Relaxed surfaces of K2NaSbCl6 (P21/c)

Miller indices refer to the conventional cell with roughly a = 7.3 Å, b = 7.5 Å, c = 12.7 Å, beta = 124.9°. A slab's termination, or an adsorbate's site, needn't be the most stable one. Unless it was free, the lattice is the bulk crystal's, which may come from another functional.

A (001) slab (12 Cl, 4 K, 2 Na and 2 Sb atoms), relaxed in r2SCAN with the first 10 atoms held:
20
Lattice="7.1862 0 0 0 7.6232 0 0 0 23.9396" pbc="T T F"
K 3.722 0.595 10.917
K 6.928 4.407 10.934
Cl 0.693 7.406 10.877
Cl 2.771 3.594 10.974
Cl 5.681 2.364 12.981
Cl 4.838 6.059 12.965
Na 7.1 0 13.518
Sb 3.507 3.812 13.518
Cl 2.176 1.564 14.071
Cl 1.333 5.26 14.056
Cl 2.271 1.303 8.135
Cl 1.313 5.382 8.095
Na 3.652 3.852 8.44
Sb 0.12 7.6 8.456
Cl 5.844 2.165 9.099
Cl 5.125 6.12 9.061
K 7.077 3.104 15.802
K 3.666 7.104 15.803
Cl 4.098 3.996 16.09
Cl 6.573 0.166 16.17

A (100) slab (24 Cl, 8 K, 4 Na and 4 Sb atoms), relaxed in r2SCAN with the first 14 atoms held:
40
Lattice="7.6232 0 0 0 12.6664 0 0 0 27.3274" pbc="T T F"
K 7.028 0.191 12.039
K 4.407 6.524 12.039
Cl 1.448 2.582 12.193
Cl 2.364 8.915 12.193
Cl 7.406 5.93 12.785
Cl 4.029 12.264 12.785
Na 3.812 2.207 13.664
Na 0 8.54 13.664
Cl 3.594 4.817 14.542
Cl 0.217 11.15 14.542
Cl 6.175 1.833 15.134
Cl 5.26 8.166 15.134
K 0.595 4.224 15.288
K 3.216 10.557 15.288
Na 7.369 0.274 8.14
Cl 0.356 2.769 8.42
Cl 3.642 8.892 8.763
Cl 5.015 12.448 9.104
Cl 6.194 6.029 9.367
K 3.179 2.273 9.622
K 0.655 8.319 9.562
Cl 1.301 11.587 9.744
Cl 2.169 5.523 9.965
Sb 3.747 10.552 10.641
Sb 7.612 4.371 10.667
Cl 5.979 9.47 11.424
Cl 5.336 3.093 11.563
Cl 1.525 7.655 15.764
Cl 2.168 1.278 15.903
Sb 7.558 0.196 16.686
Sb 3.8 6.376 16.661
Cl 5.98 5.224 17.363
Cl 5.112 11.827 17.583
K 6.99 8.474 17.705
K 4.467 2.428 17.765
Cl 2.383 4.719 17.96
Cl 1.203 10.966 18.223
Cl 7.454 1.856 18.565
Cl 4.168 7.979 18.907
Na 3.557 10.474 19.187

A (011) slab (24 Cl, 8 K, 4 Na and 4 Sb atoms), relaxed in r2SCAN with the first 18 atoms held:
40
Lattice="7.1862 0 0 0.0862 12.871 0 0 0 27.8446" pbc="T T F"
Cl 2.217 9.984 11.699
K 0.259 12.694 11.902
Cl 0.779 6.514 12.183
Cl 1.419 2.682 12.336
Cl 4.924 4.034 12.334
Cl 4.329 0.337 12.533
K 3.809 6.964 12.861
Cl 5.898 9.578 12.989
Na 7.186 4.515 13.922
Na 3.636 10.951 13.922
Cl 1.374 12.323 14.855
K 3.378 2.066 14.983
Cl 2.857 8.694 15.311
Cl 2.262 4.996 15.51
Cl 5.767 6.348 15.508
Cl 6.407 2.516 15.662
K 7.014 9.207 15.943
Cl 5.055 11.917 16.145
Na 0.107 0.226 8.209
Cl 1.387 7.712 8.824
K 3.587 10.044 9.08
Cl 2.867 4.141 9.205
Cl 6.533 10.852 9.223
Cl 2.474 0.28 9.255
Cl 5.882 2.034 9.383
K 7.063 4.806 9.817
Cl 5.13 7.362 9.973
Sb 3.587 2.339 10.801
Sb 0.063 8.614 10.808
Sb 7.121 0.251 17.005
Sb 3.572 6.941 17.129
K 0.106 4.719 17.709
Cl 2.156 1.572 17.945
Cl 4.885 8.734 18.314
Cl 0.726 11.038 18.281
Cl 1.451 7.419 18.412
K 3.692 11.509 18.832
Cl 4.553 5.263 19.108
Na 4.035 2.784 19.243
Cl 5.808 0.899 19.302

A (10-2) slab (24 Cl, 8 K, 4 Na and 4 Sb atoms), relaxed in r2SCAN with the first 18 atoms held:
40
Lattice="7.6232 0 0 0 12.5682 0 0 0 27.4193" pbc="T T F"
Cl 0.217 5.799 11.575
Cl 3.594 12.083 11.575
Cl 6.059 2.325 12.156
Cl 5.376 8.609 12.156
K 0.595 0.005 12.392
K 3.216 6.289 12.392
Cl 2.364 2.815 12.843
Cl 1.448 9.099 12.843
Na 0 4.06 13.71
Na 3.812 10.344 13.71
Cl 5.26 5.305 14.577
Cl 6.175 11.589 14.577
K 4.407 1.83 15.027
K 7.028 8.114 15.027
Cl 1.564 5.794 15.264
Cl 2.247 12.078 15.264
Cl 7.406 2.32 15.845
Cl 4.029 8.604 15.845
Na 7.475 0.386 8.329
Cl 5.215 1.653 8.394
Cl 6.27 7.428 8.653
K 6.938 4.34 9.077
Cl 1.504 2.102 9.318
Cl 2.215 7.758 9.387
K 4.366 9.918 9.575
Cl 7.402 10.847 9.764
Cl 4.024 4.573 10.031
Sb 3.82 2.173 10.715
Sb 0.076 8.22 10.655
Sb 0.009 12.23 16.704
Sb 3.888 6.183 16.764
Cl 0.212 9.83 17.388
Cl 3.591 3.557 17.656
K 0.555 4.486 17.845
Cl 6.027 6.645 18.033
Cl 5.316 12.301 18.101
K 3.126 10.064 18.342
Cl 2.458 6.976 18.766
Cl 1.403 0.183 19.026
Na 3.663 1.449 19.09

A (11-3) slab (36 Cl, 12 K, 6 Na and 6 Sb atoms), relaxed in r2SCAN:
60
Lattice="10.4764 0 0 0.6769 14.6838 0 0 0 26.0037" pbc="T T F"
Cl 10.324 4.968 7.89
Cl 5.134 9.582 7.951
Cl 0.979 12.386 7.985
Cl 5.096 2.566 8.323
Cl 7.823 0.268 8.679
K 8.004 3.587 9.148
K 2.224 3.651 9.181
Na 10.686 7.219 9.162
Sb 5.627 7.548 9.234
Sb 5.335 0.236 9.266
Cl 3.103 6.79 9.303
K 8.955 11.401 9.359
Na 0.758 14.541 9.39
Cl 8.109 8.335 9.623
K 3.272 11.459 9.652
Cl 2.759 0.347 10.035
Cl 6.223 12.526 10.621
Cl 0.971 9.562 10.803
Cl 10.176 2.209 10.887
Cl 6.188 5.404 10.99
Cl 5.143 8.736 11.323
Cl 5.89 1.22 11.427
Cl 10.41 5.919 11.613
Cl 10.376 13.14 11.576
Cl 2.878 3.762 12.268
K 2.731 7.006 12.469
K 7.908 7.236 12.832
Cl 3.219 11.788 12.855
Sb 0.309 3.702 13.002
Na 5.547 3.702 13.002
Sb 0.647 11.044 13.002
Na 5.886 11.044 13.002
Cl 8.552 10.3 13.149
K 3.186 0.168 13.172
K 8.363 0.398 13.535
Cl 8.217 3.642 13.736
Cl 0.684 1.485 14.391
Cl 1.395 8.948 14.428
Cl 5.205 6.184 14.577
Cl 6.628 13.351 14.681
Cl 4.907 2 15.014
Cl 0.918 5.195 15.117
Cl 10.8 12.526 15.201
Cl 5.548 9.562 15.383
Cl 8.335 7.057 15.969
K 8.499 10.628 16.352
Cl 3.662 13.753 16.381
Na 0.537 7.546 16.614
K 2.817 10.687 16.645
Cl 7.992 0.614 16.701
Sb 5.759 7.167 16.738
Na 0.409 0.185 16.841
K 8.871 3.753 16.823
Sb 6.144 14.539 16.769
K 3.09 3.817 16.856
Cl 3.271 7.136 17.324
Cl 5.999 4.838 17.681
Cl 10.792 9.701 18.018
Cl 0.771 2.436 18.114
Cl 6.637 12.505 18.053
